Relaxed structures from a DFT study of pyridine adsorbed on Ge(100)-(2×1), with one OH and one H on each dimer, and every OH on the same side of the row

They can include metastable forms and reference structures, such as a clean host or a free molecule. Learned potentials proposed many of the starting structures, and made any amorphous part.

A slab (C5Ge56H29NO4), relaxed in r2SCAN+rVV10 with the first 32 atoms held:
95
Lattice="11.3135 0 0 0 11.3135 0 0 0 32" pbc="T T F"
H 3.679 0.85 5.012
H 9.329 0.845 5
H 4.81 1.982 5.005
H 10.466 1.981 5.005
H 0.845 3.673 5
H 6.507 3.678 5.011
H 1.98 4.81 5.005
H 7.639 4.811 5.005
H 3.673 6.502 5
H 9.335 6.507 5.012
H 4.809 7.638 5.005
H 10.467 7.639 5.005
H 0.85 9.335 5.012
H 6.502 9.33 5
H 1.982 10.467 5.005
H 7.637 10.466 5.005
Ge 2.828 0 5.94
Ge 8.485 0 5.94
Ge 0 2.828 5.94
Ge 5.657 2.828 5.94
Ge 2.828 5.657 5.94
Ge 8.485 5.657 5.94
Ge 0 8.485 5.94
Ge 5.657 8.485 5.94
Ge 1.414 1.414 7.354
Ge 7.071 1.414 7.354
Ge 4.243 4.243 7.354
Ge 9.899 4.243 7.354
Ge 1.414 7.071 7.354
Ge 7.071 7.071 7.354
Ge 4.243 9.899 7.354
Ge 9.899 9.899 7.354
Ge 11.289 0.019 8.76
Ge 8.493 2.802 8.761
Ge 2.811 2.852 8.761
Ge 0.032 5.643 8.759
Ge 5.634 5.675 8.762
Ge 2.841 8.454 8.759
Ge 8.465 8.509 8.759
Ge 5.683 11.305 8.761
Ge 4.261 1.438 10.098
Ge 7.052 4.228 10.098
Ge 9.916 7.085 10.085
Ge 1.4 9.884 10.088
Ge 9.887 1.406 10.247
Ge 7.075 9.908 10.246
Ge 1.429 4.252 10.252
Ge 4.23 7.057 10.252
Ge 8.523 5.625 11.407
Ge 2.866 11.276 11.406
Ge 5.629 2.861 11.528
Ge 11.295 8.502 11.499
Ge 8.477 0.002 11.729
Ge 11.311 2.831 11.668
Ge 2.835 5.649 11.749
Ge 5.654 8.483 11.672
Ge 1.509 1.325 12.884
Ge 7.166 6.981 12.889
Ge 6.989 1.493 13.03
Ge 9.842 4.307 12.994
Ge 1.331 7.145 13.024
Ge 4.184 9.962 12.998
Ge 9.943 9.837 13.088
Ge 4.307 4.201 13.154
Ge 0.591 10.819 14.209
Ge 5.136 0.5 14.28
Ge 3.306 2.232 14.261
Ge 7.997 3.34 14.271
Ge 6.293 5.192 14.286
Ge 10.787 6.165 14.274
Ge 8.968 7.902 14.253
Ge 2.325 9.001 14.265
H 5.496 0.094 15.718
H 8.417 2.966 15.702
H 11.144 5.779 15.719
H 2.688 8.669 15.723
O 0.389 0.279 15.843
O 2.629 2.5 15.913
O 6.202 5.986 15.888
O 8.367 8.241 15.908
H 1.867 1.912 16.032
H 7.644 7.616 16.092
H 11.295 11.001 16.484
H 6.253 5.315 16.626
H 4.32 3.716 17.058
C 5.149 3.243 17.573
N 6.273 3.954 17.688
H 4.087 1.423 17.928
C 5.019 1.954 18.071
C 7.313 3.399 18.313
H 8.212 4.004 18.377
C 6.103 1.382 18.721
C 7.273 2.12 18.848
H 6.041 0.374 19.114
H 8.145 1.711 19.343

A slab (C5Ge56H29NO4), relaxed in r2SCAN+rVV10 with the first 32 atoms held:
95
Lattice="11.3135 0 0 0 11.3135 0 0 0 32" pbc="T T F"
H 3.679 0.85 5.012
H 9.329 0.845 5
H 4.81 1.982 5.005
H 10.466 1.981 5.005
H 0.845 3.673 5
H 6.507 3.678 5.011
H 1.98 4.81 5.005
H 7.639 4.811 5.005
H 3.673 6.502 5
H 9.335 6.507 5.012
H 4.809 7.638 5.005
H 10.467 7.639 5.005
H 0.85 9.335 5.012
H 6.502 9.33 5
H 1.982 10.467 5.005
H 7.637 10.466 5.005
Ge 2.828 0 5.94
Ge 8.485 0 5.94
Ge 0 2.828 5.94
Ge 5.657 2.828 5.94
Ge 2.828 5.657 5.94
Ge 8.485 5.657 5.94
Ge 0 8.485 5.94
Ge 5.657 8.485 5.94
Ge 1.414 1.414 7.354
Ge 7.071 1.414 7.354
Ge 4.243 4.243 7.354
Ge 9.899 4.243 7.354
Ge 1.414 7.071 7.354
Ge 7.071 7.071 7.354
Ge 4.243 9.899 7.354
Ge 9.899 9.899 7.354
Ge 11.293 0.024 8.759
Ge 2.806 2.846 8.761
Ge 8.509 2.819 8.761
Ge 0.012 5.629 8.759
Ge 5.639 5.68 8.76
Ge 2.86 8.47 8.759
Ge 8.461 8.505 8.761
Ge 5.668 11.288 8.762
Ge 4.23 1.405 10.098
Ge 7.085 4.264 10.099
Ge 9.885 7.058 10.089
Ge 1.43 9.913 10.084
Ge 9.902 1.421 10.246
Ge 1.404 4.232 10.248
Ge 4.256 7.079 10.25
Ge 7.062 9.895 10.251
Ge 5.688 2.806 11.426
Ge 0.033 8.456 11.405
Ge 2.81 0.013 11.501
Ge 8.47 5.684 11.512
Ge 8.484 0.001 11.681
Ge 11.303 2.826 11.728
Ge 2.829 5.656 11.671
Ge 5.665 8.484 11.737
Ge 4.334 4.168 12.92
Ge 9.987 9.798 12.899
Ge 7.011 1.483 13.009
Ge 9.818 4.319 13.029
Ge 1.353 7.129 12.982
Ge 4.165 9.97 13.025
Ge 1.456 1.349 13.087
Ge 7.145 7.032 13.117
Ge 3.407 2.333 14.22
Ge 0.487 10.72 14.248
Ge 5.143 0.523 14.26
Ge 7.958 3.343 14.289
Ge 6.152 5.1 14.262
Ge 10.828 6.166 14.266
Ge 9.114 7.987 14.283
Ge 2.302 8.983 14.258
H 5.49 0.212 15.722
H 8.316 2.958 15.735
H 11.219 5.815 15.709
H 2.642 8.581 15.702
O 3.188 3.049 15.872
O 5.552 5.514 15.911
O 9.078 8.618 15.95
O 11.218 11.03 15.921
H 10.557 10.349 16.13
H 4.859 4.886 16.161
H 8.158 8.773 16.314
H 2.695 2.466 16.459
H 5.368 7.886 16.669
N 6.768 9.338 17.097
C 5.537 8.826 17.187
H 8.043 10.864 17.619
C 7.032 10.484 17.73
C 4.528 9.444 17.915
H 3.543 8.997 17.961
C 6.088 11.164 18.484
C 4.809 10.632 18.576
H 6.351 0.777 18.977
H 4.042 11.135 19.152

A slab (C5Ge56H29NO4), relaxed in r2SCAN+rVV10 with the first 32 atoms held:
95
Lattice="11.3135 0 0 0 11.3135 0 0 0 32" pbc="T T F"
H 3.679 0.85 5.012
H 9.329 0.845 5
H 4.81 1.982 5.005
H 10.466 1.981 5.005
H 0.845 3.673 5
H 6.507 3.678 5.011
H 1.98 4.81 5.005
H 7.639 4.811 5.005
H 3.673 6.502 5
H 9.335 6.507 5.012
H 4.809 7.638 5.005
H 10.467 7.639 5.005
H 0.85 9.335 5.012
H 6.502 9.33 5
H 1.982 10.467 5.005
H 7.637 10.466 5.005
Ge 2.828 0 5.94
Ge 8.485 0 5.94
Ge 0 2.828 5.94
Ge 5.657 2.828 5.94
Ge 2.828 5.657 5.94
Ge 8.485 5.657 5.94
Ge 0 8.485 5.94
Ge 5.657 8.485 5.94
Ge 1.414 1.414 7.354
Ge 7.071 1.414 7.354
Ge 4.243 4.243 7.354
Ge 9.899 4.243 7.354
Ge 1.414 7.071 7.354
Ge 7.071 7.071 7.354
Ge 4.243 9.899 7.354
Ge 9.899 9.899 7.354
Ge 11.289 0.019 8.76
Ge 8.492 2.803 8.761
Ge 2.81 2.852 8.761
Ge 0.031 5.643 8.759
Ge 5.633 5.675 8.762
Ge 2.841 8.454 8.759
Ge 8.465 8.509 8.759
Ge 5.682 11.306 8.761
Ge 4.26 1.438 10.098
Ge 7.051 4.228 10.099
Ge 9.915 7.085 10.085
Ge 1.399 9.883 10.087
Ge 9.885 1.406 10.247
Ge 7.074 9.908 10.247
Ge 1.428 4.253 10.251
Ge 4.229 7.058 10.252
Ge 8.521 5.625 11.408
Ge 2.866 11.276 11.404
Ge 5.628 2.862 11.528
Ge 11.294 8.502 11.499
Ge 8.475 0.003 11.73
Ge 11.309 2.832 11.667
Ge 2.834 5.65 11.749
Ge 5.653 8.483 11.673
Ge 1.507 1.324 12.88
Ge 7.165 6.981 12.89
Ge 6.986 1.493 13.032
Ge 9.84 4.307 12.995
Ge 1.329 7.145 13.025
Ge 4.183 9.963 12.999
Ge 9.941 9.837 13.087
Ge 4.305 4.201 13.154
Ge 0.59 10.819 14.207
Ge 5.132 0.502 14.282
Ge 3.3 2.233 14.259
Ge 7.994 3.341 14.273
Ge 6.29 5.192 14.287
Ge 10.786 6.165 14.275
Ge 8.967 7.902 14.254
Ge 2.323 9.001 14.265
H 5.491 0.096 15.72
H 8.414 2.969 15.704
H 11.143 5.779 15.72
H 2.686 8.67 15.723
O 0.387 0.282 15.84
O 2.611 2.503 15.905
O 6.198 5.985 15.889
O 8.366 8.241 15.909
H 1.851 1.911 16.021
H 7.643 7.617 16.094
H 11.293 11.005 16.482
H 6.237 5.312 16.627
H 4.28 3.73 17.061
C 5.105 3.25 17.577
N 6.236 3.951 17.689
H 4.026 1.442 17.934
C 4.962 1.963 18.077
C 7.271 3.387 18.315
H 8.176 3.982 18.377
C 6.042 1.382 18.726
C 7.219 2.109 18.852
H 5.972 0.375 19.12
H 8.086 1.692 19.347

A slab (C5Ge56H29NO4), relaxed in r2SCAN+rVV10 with the first 32 atoms held:
95
Lattice="11.3135 0 0 0 11.3135 0 0 0 32" pbc="T T F"
H 3.679 0.85 5.012
H 9.329 0.845 5
H 4.81 1.982 5.005
H 10.466 1.981 5.005
H 0.845 3.673 5
H 6.507 3.678 5.011
H 1.98 4.81 5.005
H 7.639 4.811 5.005
H 3.673 6.502 5
H 9.335 6.507 5.012
H 4.809 7.638 5.005
H 10.467 7.639 5.005
H 0.85 9.335 5.012
H 6.502 9.33 5
H 1.982 10.467 5.005
H 7.637 10.466 5.005
Ge 2.828 0 5.94
Ge 8.485 0 5.94
Ge 0 2.828 5.94
Ge 5.657 2.828 5.94
Ge 2.828 5.657 5.94
Ge 8.485 5.657 5.94
Ge 0 8.485 5.94
Ge 5.657 8.485 5.94
Ge 1.414 1.414 7.354
Ge 7.071 1.414 7.354
Ge 4.243 4.243 7.354
Ge 9.899 4.243 7.354
Ge 1.414 7.071 7.354
Ge 7.071 7.071 7.354
Ge 4.243 9.899 7.354
Ge 9.899 9.899 7.354
Ge 11.291 0.019 8.76
Ge 8.497 2.8 8.76
Ge 2.81 2.851 8.761
Ge 0.031 5.642 8.759
Ge 5.634 5.676 8.76
Ge 2.84 8.458 8.761
Ge 8.466 8.509 8.76
Ge 5.682 11.305 8.761
Ge 4.258 1.435 10.098
Ge 7.057 4.229 10.091
Ge 9.918 7.086 10.086
Ge 1.4 9.889 10.095
Ge 9.892 1.406 10.249
Ge 4.23 7.059 10.249
Ge 7.077 9.911 10.247
Ge 1.425 4.25 10.252
Ge 8.524 5.624 11.405
Ge 2.86 11.286 11.42
Ge 5.637 2.858 11.513
Ge 11.295 8.502 11.504
Ge 8.483 0.002 11.731
Ge 11.312 2.83 11.68
Ge 2.833 5.651 11.741
Ge 5.654 8.485 11.669
Ge 1.509 1.333 12.916
Ge 7.167 6.982 12.882
Ge 6.996 1.499 13.024
Ge 9.836 4.307 12.999
Ge 1.333 7.143 13.026
Ge 4.185 9.96 12.998
Ge 4.312 4.199 13.124
Ge 9.946 9.837 13.096
Ge 0.595 10.813 14.228
Ge 5.146 0.5 14.267
Ge 3.335 2.245 14.26
Ge 7.985 3.349 14.278
Ge 6.271 5.2 14.271
Ge 10.788 6.164 14.274
Ge 8.965 7.896 14.254
Ge 2.33 8.996 14.269
H 5.5 0.105 15.71
H 8.404 2.963 15.706
H 11.142 5.78 15.721
H 2.696 8.659 15.724
O 0.391 0.242 15.872
O 2.763 2.559 15.942
O 6.114 6.012 15.857
O 8.354 8.207 15.913
H 2.019 1.97 16.134
H 7.601 7.611 16.066
H 11.299 10.947 16.499
H 6.086 5.343 16.598
H 4.671 2.945 17.249
C 5.655 2.909 17.71
N 6.362 4.043 17.702
H 5.532 0.837 18.248
H 8.125 4.976 18.209
C 6.138 1.733 18.27
C 7.578 4.039 18.254
C 7.402 1.735 18.843
C 8.138 2.913 18.838
H 7.808 0.831 19.279
H 9.13 2.959 19.267

A slab (C5Ge56H29NO4), relaxed in r2SCAN+rVV10 with the first 32 atoms held:
95
Lattice="11.3135 0 0 0 11.3135 0 0 0 32" pbc="T T F"
H 3.679 0.85 5.012
H 9.329 0.845 5
H 4.81 1.982 5.005
H 10.466 1.981 5.005
H 0.845 3.673 5
H 6.507 3.678 5.011
H 1.98 4.81 5.005
H 7.639 4.811 5.005
H 3.673 6.502 5
H 9.335 6.507 5.012
H 4.809 7.638 5.005
H 10.467 7.639 5.005
H 0.85 9.335 5.012
H 6.502 9.33 5
H 1.982 10.467 5.005
H 7.637 10.466 5.005
Ge 2.828 0 5.94
Ge 8.485 0 5.94
Ge 0 2.828 5.94
Ge 5.657 2.828 5.94
Ge 2.828 5.657 5.94
Ge 8.485 5.657 5.94
Ge 0 8.485 5.94
Ge 5.657 8.485 5.94
Ge 1.414 1.414 7.354
Ge 7.071 1.414 7.354
Ge 4.243 4.243 7.354
Ge 9.899 4.243 7.354
Ge 1.414 7.071 7.354
Ge 7.071 7.071 7.354
Ge 4.243 9.899 7.354
Ge 9.899 9.899 7.354
Ge 11.291 0.019 8.761
Ge 8.494 2.803 8.761
Ge 2.809 2.853 8.761
Ge 0.029 5.644 8.758
Ge 5.634 5.675 8.762
Ge 2.842 8.454 8.759
Ge 8.466 8.508 8.76
Ge 5.684 11.304 8.76
Ge 4.26 1.436 10.093
Ge 7.055 4.231 10.1
Ge 9.918 7.086 10.088
Ge 1.401 9.883 10.089
Ge 9.888 1.407 10.247
Ge 7.076 9.908 10.246
Ge 1.423 4.253 10.251
Ge 4.232 7.058 10.252
Ge 8.528 5.625 11.413
Ge 2.868 11.278 11.404
Ge 5.632 2.855 11.52
Ge 11.3 8.5 11.503
Ge 8.481 0 11.728
Ge 11.308 2.833 11.673
Ge 2.824 5.656 11.744
Ge 5.655 8.483 11.674
Ge 1.506 1.323 12.882
Ge 7.172 6.985 12.894
Ge 6.993 1.491 13.028
Ge 9.844 4.311 13.009
Ge 1.335 7.151 13.037
Ge 4.181 9.959 12.996
Ge 4.285 4.188 13.131
Ge 9.948 9.839 13.088
Ge 6.264 5.176 14.238
Ge 0.6 10.816 14.211
Ge 5.142 0.495 14.272
Ge 3.313 2.215 14.255
Ge 7.986 3.345 14.274
Ge 10.794 6.168 14.289
Ge 8.976 7.908 14.259
Ge 2.332 9.004 14.277
H 5.487 0.116 15.722
H 8.357 3.001 15.727
H 11.147 5.785 15.735
H 2.687 8.67 15.729
O 0.415 0.282 15.842
O 6.157 5.994 15.845
O 2.673 2.465 15.92
O 8.386 8.283 15.911
H 1.941 1.844 16.064
H 7.672 7.664 16.129
H 2.343 4.881 16.521
H 5.663 5.495 16.509
H 0.067 10.991 16.505
C 3.047 5.345 17.206
N 2.993 6.673 17.321
H 3.928 3.475 17.764
C 3.944 4.547 17.912
C 3.858 7.252 18.155
H 3.806 8.335 18.22
C 4.829 5.165 18.788
C 4.789 6.549 18.91
H 5.542 4.581 19.358
H 5.467 7.075 19.569
